Relaxed surfaces of Cu2GeTe2S (Cc)

Miller indices refer to the conventional cell with roughly a = 7.0 Å, b = 12.2 Å, c = 6.9 Å, beta = 109.4°. A slab's termination, or an adsorbate's site, needn't be the most stable one. Unless it was free, the lattice is the bulk crystal's, which may come from another functional.

A (001) slab (8 Cu, 4 Ge, 4 S and 8 Te atoms), relaxed in r2SCAN+rVV10 with the first 12 atoms held:
24
Lattice="6.9997 0 0 -3.4999 6.0757 0 0 0 25.0845" pbc="T T F"
Te 1.205 3.082 10.434
Te 4.577 1.092 10.528
S -2.284 5.159 10.51
Cu 3.607 3.353 11.227
Ge 0.046 0.95 11.346
Cu -0.152 5.077 11.272
Te 3.531 2.994 13.738
S 0.042 0.917 13.814
Te -0.096 4.984 13.833
Cu -1.066 2.723 14.531
Cu 2.174 0.999 14.576
Ge 2.372 5.126 14.65
Te -1.21 3.057 7.107
Te 2.277 5.052 7.162
S 2.309 0.955 7.386
Cu 1.215 2.847 7.896
Cu 4.479 1.027 7.959
Ge -2.293 5.208 8.042
S 2.353 5.108 16.962
Te -1.164 2.899 17.108
Te 2.376 0.98 17.189
Cu 1.299 3.209 17.245
Cu -2.479 4.994 17.32
Ge 4.803 0.753 18.321

A (001) slab (16 Cu, 8 Ge, 8 S and 16 Te atoms), relaxed in r2SCAN+rVV10 with the first 14 atoms held:
48
Lattice="7.0116 0 0 -0.0238 12.1307 0 0 0 27.477" pbc="T T F"
Te 4.325 1.511 12.827
Te 0.808 7.576 12.827
Te 0.849 3.661 12.921
S 4.267 5.571 12.903
Te 4.342 9.726 12.921
S 0.75 11.637 12.903
Cu 6.386 5.63 13.619
Cu 2.868 11.696 13.619
Ge 6.752 1.451 13.738
Cu 3.274 3.683 13.664
Ge 3.234 7.517 13.738
Cu 6.768 9.748 13.664
Te 6.734 5.516 16.131
Te 3.217 11.582 16.131
Ge 3.438 11.711 8.349
Te 5.482 3.565 9.397
Te 5.516 7.6 9.448
Te 1.969 9.661 9.535
Te 2.021 1.613 9.581
S 2.113 5.547 9.638
S 5.621 11.58 9.687
Cu 4.511 1.318 10.262
Cu 0.866 7.248 10.322
Cu 4.434 9.749 10.346
Cu 0.802 3.896 10.379
Ge 4.207 5.584 10.412
Ge 0.697 11.701 10.536
S 6.725 1.549 16.173
Te 3.288 3.7 16.183
S 3.172 7.542 16.176
Te 6.788 9.793 16.199
Ge 5.439 7.657 16.826
Ge 1.973 1.575 16.952
Cu 2.175 9.406 17.064
Cu 5.581 11.91 17.117
Cu 5.592 3.427 17.246
Cu 2.112 5.788 17.251
Cu 4.44 1.701 18.882
S 5.425 7.512 19.101
S 2.18 1.591 19.164
Cu 4.39 5.464 19.27
Cu 0.663 7.459 19.29
Cu 1.105 11.834 19.493
Te 2.07 9.51 19.615
Te 6.001 3.582 19.718
Te 1.868 5.35 19.737
Te 5.622 11.713 19.681
Ge 4.598 9.325 20.556

A (13-1) slab (16 Cu, 8 Ge, 8 S and 16 Te atoms), relaxed in r2SCAN+rVV10 with the first 24 atoms held:
48
Lattice="8.0823 0 0 2.0375 10.5174 0 0 0 25.4631" pbc="T T F"
Cu 6.067 4.166 10.436
Ge 8.155 7.623 10.711
Ge 8.144 0.539 10.813
Cu 3.928 0.664 10.842
Cu 3.94 7.692 10.819
Cu 2.026 3.802 10.951
Te 4.036 5.24 11.528
S 2.089 8.804 11.506
Te 6.055 1.884 11.591
Te 8.077 5.189 11.6
S 2.078 1.682 11.663
Te 6.066 8.804 11.721
Cu 2.037 8.838 13.742
Ge 2.088 1.777 14.017
Cu 5.955 1.846 14.126
Ge 4.114 5.21 14.12
Cu 7.981 5.336 14.149
Cu 6.078 8.474 14.257
S 4.104 2.958 14.813
Te 8.088 9.912 14.835
Te 2.025 6.555 14.897
Te 4.047 9.861 14.907
Te 8.081 2.958 15.027
S 6.13 6.354 14.969
Ge 4.218 3.187 6.924
Ge 6.279 6.356 7.106
Cu 4.207 10.018 7.873
Cu 7.862 3.083 8.116
Cu 1.954 6.489 8.129
Cu 8.034 9.692 8.141
Te 8.059 0.595 8.173
S 6.014 4.25 8.224
Te 4.169 7.591 8.215
Te 4.164 0.838 8.264
Te 2.081 4.034 8.364
S 8.117 7.523 8.396
Cu 4.03 2.906 17.1
Ge 6.12 6.446 17.357
Ge 8.095 9.873 17.43
Cu 1.963 6.411 17.463
Cu 3.854 10.008 17.47
Cu 8.042 2.46 17.566
S 8.076 7.552 17.986
Te 1.929 3.978 18.081
Te 6.054 3.991 18.243
S 7.924 0.313 18.256
Te 3.975 0.638 18.338
Te 4.037 7.617 18.377

A (110) slab (16 Cu, 8 Ge, 8 S and 16 Te atoms), relaxed in r2SCAN+rVV10 with the first 18 atoms held:
48
Lattice="9.0507 0 0 0.0017 10.713 0 0 0 25.9284" pbc="T T F"
S 2.455 1.006 11.05
S 6.981 6.362 11.05
Ge 1.663 3.219 11.218
Ge 6.189 8.575 11.218
S 3.487 4.725 11.925
S 8.013 10.081 11.925
Cu 7.181 1.439 12.079
Cu 2.657 6.796 12.079
Te 8.764 3.233 12.927
Te 4.24 8.59 12.927
Cu 3.338 0.266 13.001
Cu 7.864 5.622 13.001
Te 5.277 1.761 13.757
Te 0.753 7.118 13.757
Cu 4.26 4.077 13.954
Cu 8.786 9.434 13.954
Te 1.548 0.322 14.799
Te 6.074 5.678 14.799
Te 7.195 6.454 7.073
Te 0.013 0.001 7.898
Te 4.585 5.629 7.884
Cu 7.471 8.751 7.959
Cu 8.376 2.235 8.777
Te 0.957 4.134 8.899
Cu 3.587 7.613 8.944
Te 5.224 9.483 8.956
Cu 8.419 6.182 9.29
Te 6.173 2.45 9.898
Cu 4.33 0.836 10.02
Te 1.39 7.605 10.018
Ge 5.25 4.859 10.348
Ge 0.72 10.122 10.299
Cu 0.427 2.541 15.277
Cu 5.067 8.009 15.384
Te 2.46 3.975 15.842
Te 7.215 9.475 15.991
Ge 6.032 1.048 16.122
Ge 1.491 6.369 16.093
S 3.094 8.05 16.691
S 7.86 2.371 16.824
Ge 7.122 4.537 16.907
Cu 6.846 7.215 17.022
Ge 2.315 10.432 17.283
Cu 4.059 3.247 17.609
S 8.75 6.077 17.595
S 4.412 1.034 17.682
Cu 4.497 6.77 17.7
Te 5.509 4.905 18.912

A (13-3) slab (24 Cu, 12 Ge, 12 S and 24 Te atoms), relaxed in r2SCAN+rVV10 with the first 24 atoms held:
72
Lattice="12.1307 0 0 4.0136 11.4432 0 0 0 24.7416" pbc="T T F"
Cu 5.47 9.519 11.179
Te 7.629 2.104 11.406
Ge 5.558 3.663 11.42
Te 3.527 7.888 11.362
S 11.597 7.973 11.395
Cu 13.483 9.227 11.442
Te 3.493 2.081 11.538
S 11.708 2.116 11.491
Cu 9.844 3.352 11.494
Cu 1.382 3.485 11.456
Te 7.442 7.915 11.458
Ge 9.65 9.296 11.483
Cu 11.542 6.657 13.204
Ge 11.63 0.801 13.445
Te 9.599 5.026 13.387
S 5.539 5.11 13.42
Te 5.584 10.685 13.431
Cu 3.786 0.49 13.519
Cu 7.454 0.623 13.48
Te 13.515 5.053 13.483
Ge 3.591 6.434 13.508
Cu 7.425 6.364 13.466
S 9.663 10.697 13.516
Te 13.579 10.662 13.562
Te 3.779 2.128 7.168
Ge 5.496 9.78 7.182
Te 11.62 1.996 7.276
Ge 5.784 3.938 7.3
Te 3.655 7.841 7.319
Te 7.406 7.912 7.291
S 7.436 2.341 7.405
S 11.613 7.841 7.617
Cu 9.44 3.047 7.849
Cu 1.629 3.138 7.798
Cu 9.643 8.752 7.937
Cu 13.576 8.773 7.92
Cu 7.503 0.954 9.128
Cu 3.361 0.808 9.295
Te 9.52 10.837 9.342
Te 13.758 4.999 9.432
Cu 3.806 6.345 9.36
Cu 7.421 6.418 9.364
Ge 11.613 6.52 9.395
Te 13.481 10.765 9.43
Ge 11.716 0.678 9.471
Te 9.524 4.965 9.475
S 5.554 10.898 9.473
S 5.622 5.036 9.58
Cu 5.459 3.833 15.311
Te 3.539 2.163 15.419
S 11.688 2.18 15.371
S 3.58 7.769 15.422
Ge 9.556 9.307 15.446
Te 7.413 2.119 15.532
Ge 9.646 3.485 15.491
Te 11.742 7.879 15.456
Cu 5.314 9.261 15.547
Cu 1.402 3.543 15.579
Te 7.424 7.792 15.579
Cu 13.964 9.237 15.673
Cu 11.689 0.43 16.742
Cu 11.549 5.839 16.902
Cu 7.842 5.734 16.954
Cu 7.524 0.118 17.053
S 9.52 10.654 17.247
S 9.732 4.654 17.366
Te 5.534 4.943 17.569
Ge 3.542 6.72 17.601
Ge 3.702 0.763 17.714
Te 13.717 4.905 17.718
Te 5.549 10.647 17.678
Te 13.742 10.646 17.729
